Relaxed structures from a DFT study of the Ga vacancy at the As core of the 90° Shockley partial in GaAs (F-43m)

They can include metastable forms and reference structures, such as a clean host or a free molecule. Learned potentials proposed many of the starting structures, and made any amorphous part.

The defect in the dipole's cell (As288Ga287, charge -3), relaxed in r2SCAN:
575
Lattice="19.6274 -19.6999 0.0151 21.968 19.6999 -0.0305 0 0 16.0337" pbc="T T T"
As 10.977 -10.254 0.016
As 17.958 -10.261 0.005
Ga 20.278 -9.44 0.004
As 20.326 -6.979 0.006
As 27.221 -6.971 0.002
Ga 29.528 -6.153 0.019
Ga 8.596 -6.111 0.014
Ga 22.646 -6.15 0.004
As 8.502 -3.653 0.014
As 22.779 -3.692 0.004
As 29.623 -3.704 0.013
Ga 3.803 -2.862 0.011
Ga 18.198 -2.87 0.002
Ga 25.104 -2.851 -0.007
As 18.542 -0.426 0.003
Ga 1.091 0.411 0.015
As 21.148 2.866 -0.001
As 14.358 3.001 -0.009
Ga 16.643 3.749 0.001
Ga 23.484 3.7 -0.005
As 30.589 6.113 0.028
As 16.712 6.183 0.007
As 23.589 6.158 -0.002
Ga 32.925 6.945 -0.018
Ga 19.008 6.986 -0.001
Ga 25.924 6.972 -0.001
As 12.132 9.415 -0.012
As 19.026 9.43 0.003
As 25.95 9.438 -0.003
Ga 14.43 10.213 0.028
Ga 21.322 10.262 -0.006
Ga 28.275 10.269 0.008
As 21.28 12.716 -0.011
As 28.245 12.735 -0.009
Ga 16.684 13.465 -0.009
Ga 23.58 13.544 -0.015
As 23.47 15.998 -0.026
Ga 18.83 16.8 -0.027
As 3.438 -0.412 0.075
Ga 7.904 0.402 0.055
As 14.402 12.642 0.067
Ga 31.935 -2.866 0.208
Ga 13.89 0.619 0.271
As 32.535 -0.478 0.617
Ga 11.644 0.611 1.302
As 12.243 -3.564 1.85
As 34.736 -0.645 1.762
Ga 12.179 -6.048 1.94
Ga 24.341 0.421 1.938
Ga 39.224 0.413 1.937
As 10.966 2.933 1.894
Ga 8.698 7.02 1.944
As 16.945 -16.828 1.989
Ga 19.249 -15.998 2.004
As 19.151 -13.541 2.005
As 26.04 -13.501 1.987
Ga 14.445 -12.763 2.005
Ga 21.457 -12.719 2.006
As 14.458 -10.271 2.004
As 21.434 -10.262 2.005
As 28.306 -10.251 1.989
Ga 30.616 -9.491 2.002
Ga 9.817 -9.389 2.024
Ga 16.79 -9.441 2.011
Ga 23.737 -9.429 2.006
As 30.612 -7.069 2.009
As 16.84 -6.969 2.017
As 23.776 -6.978 2.006
As 9.829 -6.893 2.014
Ga 19.178 -6.155 2.012
Ga 26.084 -6.162 2.001
As 5.022 -3.663 2.023
As 19.313 -3.694 2.019
As 26.187 -3.71 1.998
Ga 35.111 -3.048 2.014
Ga 21.655 -2.86 2.004
Ga 28.498 -2.909 2
Ga 14.688 -2.808 1.979
As 28.818 -0.462 1.952
As 21.979 -0.412 1.993
Ga 17.508 0.408 2.034
As 4.228 2.875 1.995
As 17.719 2.865 2.006
As 24.642 2.871 1.993
Ga 34.103 3.524 1.978
Ga 20.026 3.691 2.006
Ga 27.025 3.66 1.987
Ga 6.482 3.758 1.958
Ga 13.209 3.822 1.969
As 20.133 6.147 2.004
As 27.092 6.138 2.001
As 34.086 6.051 1.98
As 13.268 6.24 2.002
Ga 29.442 6.949 2.031
Ga 15.575 6.985 2.012
Ga 22.444 6.981 2.003
As 15.581 9.416 2.027
As 22.475 9.441 2
As 29.46 9.442 2.013
Ga 17.873 10.236 2.009
Ga 24.791 10.27 2
As 17.832 12.678 2.006
As 24.761 12.733 1.993
Ga 20.111 13.525 1.993
Ga 27.078 13.576 1.998
As 20 15.975 1.976
Ga 22.274 16.817 1.975
As 21.931 19.271 1.972
Ga 32.898 -6.276 2.112
Ga 7.343 -2.786 2.061
As 15.215 -0.398 2.062
Ga 4.64 0.426 2.06
As 31.675 2.749 2.094
As 32.851 -3.858 2.222
As 7.026 -0.333 2.2
Ga 31.13 0.297 2.414
As 11.756 -0.357 3.633
Ga 11.192 -2.747 3.911
As 38.076 -0.435 3.915
Ga 27.677 0.4 3.905
Ga 35.681 0.388 3.851
Ga 9.852 3.808 3.923
As 9.842 6.238 3.941
As 20.419 -16.825 4.007
Ga 22.711 -15.996 4.015
As 15.66 -13.554 4.006
As 22.607 -13.544 4.011
Ga 17.98 -12.728 4.009
Ga 24.899 -12.718 4.006
As 10.979 -10.267 4.021
As 17.965 -10.265 4.01
As 24.863 -10.272 4.008
Ga 27.16 -9.468 3.999
Ga 13.299 -9.394 4
Ga 20.283 -9.444 4.01
As 20.33 -6.985 4.011
As 27.164 -7.037 4.008
As 13.324 -6.9 3.98
Ga 29.476 -6.314 4.012
Ga 22.646 -6.152 4.008
Ga 15.681 -6.112 4.019
Ga 8.674 -5.997 4.024
As 29.466 -3.904 4.004
As 36.241 -3.786 4.035
As 22.774 -3.698 4.006
As 15.782 -3.644 4.03
As 8.7 -3.487 4.028
Ga 3.778 -2.871 4.013
Ga 18.168 -2.852 4.02
Ga 25.096 -2.872 3.999
As 3.431 -0.417 4.01
As 25.365 -0.42 3.982
Ga 1.105 0.418 3.981
Ga 14.056 0.397 4.048
Ga 20.883 0.414 4.03
As 28.157 2.83 4.024
As 35.393 2.839 3.975
As 14.283 2.871 3.958
As 21.16 2.866 4.007
As 7.567 3.003 3.988
Ga 16.581 3.68 4.003
Ga 23.497 3.696 3.999
Ga 37.722 3.68 3.965
As 16.682 6.134 4.013
As 23.601 6.16 4.003
Ga 32.938 6.93 3.993
Ga 12.134 7.025 4.004
Ga 18.984 6.955 4.007
Ga 25.936 6.982 4.001
As 12.128 9.449 4.011
As 19.014 9.405 4.007
As 25.973 9.457 4
Ga 14.44 10.2 4.039
Ga 21.31 10.248 4.003
Ga 28.304 10.307 4.007
As 21.272 12.703 3.996
As 28.306 12.794 3.997
Ga 16.691 13.473 4.022
Ga 23.57 13.534 3.992
As 23.453 15.988 3.981
Ga 18.847 16.815 3.977
As 18.53 -0.409 4.08
Ga 30.591 3.591 4.1
As 30.594 6.092 4.063
As 14.421 12.623 4.077
Ga 31.686 -3.034 4.237
Ga 8.067 0.614 4.286
As 31.154 -0.638 4.779
Ga 10.306 0.605 5.324
As 28.858 -0.615 5.79
As 34.785 -0.486 5.921
Ga 39.244 0.412 5.919
As 10.936 2.928 5.904
As 16.941 -16.83 6.009
Ga 19.249 -16.003 6.014
As 19.148 -13.544 6.018
As 26.037 -13.5 6.025
Ga 14.494 -12.715 6.014
Ga 21.455 -12.725 6.018
As 21.427 -10.268 6.018
As 28.307 -10.254 6.004
As 14.479 -10.24 6.003
Ga 30.611 -9.471 6.033
Ga 9.818 -9.397 6.026
Ga 16.809 -9.429 6.013
Ga 23.73 -9.441 6.011
As 16.855 -6.967 6.009
As 23.76 -6.992 6.016
As 30.606 -7.045 6.043
As 9.828 -6.9 6.025
Ga 19.19 -6.154 6.014
Ga 26.068 -6.195 6.016
Ga 12.175 -6.052 6.005
As 26.139 -3.752 6.019
As 4.997 -3.69 6.008
As 19.326 -3.699 6.011
As 12.23 -3.563 6.004
Ga 28.444 -3.02 6
Ga 21.667 -2.866 6.014
Ga 35.079 -2.949 6.015
Ga 7.304 -2.804 6.01
As 22.004 -0.42 6.025
Ga 4.46 0.417 6.048
Ga 24.332 0.431 6.012
As 4.221 2.88 6.009
As 17.697 2.861 6.014
As 24.631 2.88 6.014
Ga 13.228 3.717 5.971
Ga 20.018 3.68 6.007
Ga 26.997 3.688 6.007
Ga 34.23 3.666 6.029
Ga 6.486 3.76 6.016
As 20.126 6.139 6.01
As 34.145 6.14 6.005
As 13.254 6.166 5.993
As 27.083 6.156 6.014
Ga 8.703 7.009 5.964
Ga 15.555 6.958 6.019
Ga 22.439 6.971 6.004
Ga 29.432 6.965 6.042
As 15.575 9.397 6.04
As 22.472 9.431 6.004
As 29.456 9.451 6.018
Ga 17.872 10.213 6.013
Ga 24.786 10.258 6.001
As 17.844 12.654 6.011
As 24.752 12.718 5.994
Ga 20.117 13.526 6
Ga 27.064 13.557 5.991
As 20.008 15.982 5.985
Ga 22.285 16.825 5.986
As 21.974 19.285 5.962
Ga 32.906 -6.283 6.096
Ga 14.644 -2.781 6.057
As 6.744 -0.395 6.089
Ga 17.331 0.416 6.075
As 31.903 2.811 6.146
As 32.866 -3.857 6.177
As 14.934 -0.331 6.199
Ga 32.553 0.42 6.473
As 10.196 -0.382 7.634
Ga 10.814 -2.77 7.91
Ga 27.944 0.408 7.948
Ga 35.92 0.375 7.89
Ga 9.866 3.777 7.925
As 20.415 -16.825 8.024
Ga 22.705 -15.996 8.025
As 15.666 -13.54 8.025
As 22.614 -13.538 8.023
Ga 17.984 -12.718 8.026
Ga 24.897 -12.675 8.017
As 10.979 -10.257 8.035
As 17.964 -10.254 8.024
As 24.877 -10.232 8.018
Ga 13.31 -9.421 8.013
Ga 20.283 -9.436 8.023
Ga 27.183 -9.426 8.009
As 20.328 -6.976 8.025
As 27.21 -6.981 8.022
As 13.355 -6.943 7.989
Ga 29.517 -6.181 8.045
Ga 8.596 -6.11 8.029
Ga 15.704 -6.141 8.017
Ga 22.648 -6.15 8.024
As 36.231 -3.803 8.001
As 8.502 -3.652 8.03
As 15.836 -3.684 8.013
As 22.778 -3.691 8.024
As 29.576 -3.73 8.047
Ga 3.807 -2.86 8.027
Ga 18.199 -2.87 8.02
Ga 25.105 -2.858 8.024
As 18.543 -0.426 8.021
As 25.53 -0.419 7.959
As 38.226 -0.442 7.958
Ga 1.099 0.415 8.034
Ga 20.87 0.415 8.008
As 35.427 2.816 8.026
As 7.622 2.885 7.997
As 21.147 2.866 8.015
As 28.197 2.856 7.994
As 14.357 3.001 8.008
Ga 16.642 3.748 8.018
Ga 23.482 3.701 8.014
Ga 37.733 3.694 8.004
As 30.6 6.1 8.043
As 9.836 6.21 7.963
As 16.711 6.182 8.024
As 23.586 6.159 8.014
Ga 32.938 6.943 8.021
Ga 12.135 6.989 7.995
Ga 19.008 6.982 8.016
Ga 25.919 6.974 8.017
As 12.131 9.417 8.009
As 19.028 9.426 8.018
As 25.949 9.44 8.011
Ga 14.432 10.21 8.045
Ga 21.324 10.26 8.009
Ga 28.272 10.275 8.016
As 21.284 12.714 8.004
As 28.244 12.739 8.002
Ga 16.69 13.461 8.006
Ga 23.584 13.544 8.001
As 23.476 15.999 7.99
Ga 18.847 16.794 7.993
As 3.444 -0.41 8.091
Ga 7.903 0.403 8.071
Ga 30.614 3.599 8.124
As 14.406 12.642 8.09
Ga 31.897 -3.002 8.25
Ga 13.889 0.618 8.287
As 32.436 -0.611 8.761
Ga 11.643 0.611 9.318
As 34.731 -0.624 9.771
As 12.243 -3.562 9.866
As 10.965 2.933 9.911
As 16.957 -16.825 10.033
Ga 19.258 -15.994 10.032
As 19.156 -13.538 10.029
As 26.04 -13.5 10.006
Ga 14.451 -12.759 10.034
Ga 21.461 -12.717 10.026
As 14.461 -10.268 10.025
As 21.436 -10.26 10.025
As 28.306 -10.249 10.009
Ga 30.616 -9.488 10.024
Ga 9.818 -9.384 10.042
Ga 16.793 -9.438 10.031
Ga 23.739 -9.428 10.026
As 30.611 -7.065 10.037
As 16.842 -6.967 10.036
As 23.778 -6.977 10.026
As 9.829 -6.889 10.029
Ga 19.18 -6.154 10.031
Ga 26.086 -6.16 10.026
Ga 12.179 -6.046 9.958
As 5.023 -3.663 10.04
As 19.315 -3.693 10.037
As 26.192 -3.709 10.026
Ga 35.103 -3.044 10.021
Ga 21.658 -2.859 10.026
Ga 14.688 -2.807 9.996
As 28.857 -0.466 10.012
As 21.988 -0.412 10.01
Ga 24.353 0.422 9.969
Ga 39.257 0.419 9.99
As 4.228 2.876 10.014
As 17.718 2.866 10.023
As 24.644 2.873 10.006
Ga 34.116 3.531 10.048
Ga 20.025 3.692 10.023
Ga 27.025 3.665 10.029
Ga 6.482 3.758 9.976
Ga 13.209 3.822 9.986
As 20.132 6.147 10.021
As 27.09 6.143 10.012
As 34.092 6.055 10.017
As 13.268 6.24 10.02
Ga 8.699 7.021 9.964
Ga 15.575 6.985 10.029
Ga 22.443 6.982 10.02
Ga 29.435 6.969 10.041
As 15.581 9.417 10.046
As 22.476 9.441 10.017
As 29.457 9.456 10.016
Ga 17.874 10.233 10.021
Ga 24.791 10.271 10.015
As 17.836 12.672 10.018
As 24.762 12.733 10.009
Ga 20.116 13.52 10.009
Ga 27.078 13.576 10.013
As 20.009 15.971 9.995
Ga 22.282 16.815 9.991
As 21.953 19.271 9.995
Ga 32.899 -6.278 10.138
Ga 28.505 -2.909 10.065
Ga 7.343 -2.786 10.078
As 15.214 -0.397 10.078
Ga 4.642 0.427 10.08
Ga 17.507 0.408 10.051
As 7.028 -0.332 10.217
As 31.691 2.76 10.182
As 32.853 -3.863 10.281
Ga 31.135 0.323 10.639
As 11.755 -0.357 11.65
Ga 11.192 -2.746 11.928
As 38.067 -0.445 11.924
Ga 9.852 3.807 11.94
As 20.424 -16.826 12.033
Ga 22.714 -15.994 12.036
As 15.652 -13.564 12.033
As 22.611 -13.541 12.03
Ga 17.97 -12.733 12.031
Ga 24.902 -12.713 12.025
As 10.98 -10.255 12.038
As 17.962 -10.268 12.03
As 24.869 -10.265 12.027
Ga 27.166 -9.454 12.019
Ga 13.299 -9.388 12.021
Ga 20.281 -9.444 12.029
As 20.332 -6.985 12.029
As 27.18 -7.021 12.029
As 13.325 -6.895 11.998
Ga 29.49 -6.27 12.041
Ga 15.681 -6.109 12.038
Ga 22.648 -6.149 12.028
Ga 8.674 -5.995 12.041
As 29.53 -3.861 12.045
As 36.245 -3.796 12.037
As 22.78 -3.695 12.026
As 15.783 -3.642 12.047
As 8.699 -3.486 12.045
Ga 3.779 -2.873 12.032
Ga 18.168 -2.85 12.037
Ga 25.103 -2.864 12.028
As 3.437 -0.419 12.031
As 25.391 -0.415 12.003
Ga 35.647 0.333 12.005
Ga 1.113 0.417 12.009
Ga 20.884 0.415 12.045
Ga 27.714 0.409 11.975
As 28.174 2.849 12.038
As 35.368 2.803 12.038
As 14.284 2.871 11.974
As 21.16 2.867 12.023
As 7.568 3.003 12.005
Ga 16.582 3.682 12.02
Ga 23.497 3.696 12.017
Ga 37.687 3.665 12
As 16.682 6.135 12.03
As 9.842 6.238 11.959
As 23.603 6.161 12.018
Ga 32.929 6.944 12.028
Ga 12.134 7.025 12.021
Ga 18.985 6.956 12.024
Ga 25.938 6.985 12.019
As 12.128 9.449 12.03
As 19.013 9.406 12.024
As 25.972 9.46 12.015
Ga 21.311 10.248 12.021
Ga 28.303 10.31 12.022
As 21.272 12.702 12.015
As 28.305 12.796 12.012
Ga 16.69 13.474 12.027
Ga 23.57 13.533 12.01
As 23.454 15.987 12.001
Ga 18.845 16.81 11.991
As 18.53 -0.408 12.095
Ga 14.055 0.397 12.064
As 30.578 6.147 12.057
Ga 14.439 10.206 12.058
As 14.42 12.626 12.104
Ga 30.615 3.67 12.214
Ga 31.72 -2.854 12.277
Ga 8.066 0.613 12.304
As 31.475 -0.467 13.007
Ga 10.306 0.604 13.342
As 28.97 -0.566 13.815
As 34.517 -0.557 13.914
Ga 39.225 0.396 13.94
As 10.937 2.928 13.921
As 16.931 -16.842 14.028
Ga 19.237 -16.008 14.033
As 19.145 -13.548 14.036
As 26.038 -13.499 14.042
Ga 14.454 -12.737 14.03
Ga 21.452 -12.725 14.036
As 14.469 -10.253 14.019
As 21.429 -10.267 14.035
As 28.308 -10.253 14.021
Ga 30.609 -9.465 14.049
Ga 9.817 -9.39 14.043
Ga 16.798 -9.436 14.03
Ga 23.732 -9.434 14.028
As 16.852 -6.971 14.026
As 23.769 -6.985 14.033
As 9.828 -6.894 14.042
Ga 19.187 -6.156 14.031
Ga 26.078 -6.176 14.033
Ga 12.175 -6.049 14.022
As 4.997 -3.693 14.028
As 19.324 -3.7 14.028
As 26.172 -3.733 14.036
As 12.23 -3.56 14.021
Ga 21.665 -2.865 14.03
Ga 28.475 -2.949 14.017
Ga 35.104 -2.909 14.014
Ga 7.303 -2.806 14.028
As 22.003 -0.42 14.038
Ga 24.332 0.429 14.024
As 4.224 2.88 14.028
As 17.698 2.862 14.03
As 24.628 2.879 14.027
Ga 34.032 3.582 14.037
Ga 13.229 3.717 13.988
Ga 20.019 3.681 14.024
Ga 26.996 3.686 14.017
Ga 6.488 3.76 14.034
As 20.127 6.141 14.027
As 34.113 6.094 14.019
As 13.255 6.165 14.009
As 27.085 6.159 14.029
Ga 8.703 7.011 13.981
Ga 15.555 6.961 14.036
Ga 22.442 6.971 14.022
As 22.472 9.431 14.023
As 29.453 9.465 14.035
Ga 17.87 10.219 14.029
Ga 24.788 10.257 14.02
As 17.838 12.658 14.026
As 24.751 12.717 14.013
Ga 20.112 13.527 14.017
Ga 27.065 13.553 14.01
As 20.001 15.98 14.004
Ga 22.277 16.824 14.003
As 21.965 19.282 13.978
As 30.61 -7.044 14.06
Ga 32.898 -6.247 14.116
Ga 14.644 -2.78 14.074
As 6.745 -0.396 14.109
Ga 4.461 0.415 14.07
Ga 17.331 0.417 14.091
As 31.762 2.622 14.101
Ga 29.432 6.984 14.059
As 15.574 9.399 14.057
As 32.882 -3.842 14.187
As 14.934 -0.33 14.215
As 10.197 -0.382 15.652
Ga 35.797 0.314 15.8
Ga 10.814 -2.77 15.928
Ga 27.942 0.405 15.885
Ga 9.867 3.776 15.942
As 20.415 -16.828 16.037
Ga 22.704 -15.996 16.04
As 15.649 -13.558 16.033
As 22.614 -13.537 16.039
Ga 17.967 -12.728 16.039
Ga 24.897 -12.672 16.033
As 24.88 -10.228 16.034
Ga 13.306 -9.42 16.026
Ga 27.186 -9.417 16.023
As 13.354 -6.943 16.005
Ga 15.703 -6.141 16.033
As 36.222 -3.809 16.015
As 15.835 -3.684 16.029
As 25.524 -0.414 15.975
As 38.158 -0.447 15.953
Ga 20.868 0.416 16.021
As 35.367 2.778 15.992
As 7.623 2.884 16.014
As 28.19 2.857 16.002
Ga 30.62 3.612 16.007
Ga 37.671 3.669 16.001
As 9.837 6.209 15.979
Ga 12.136 6.988 16.011
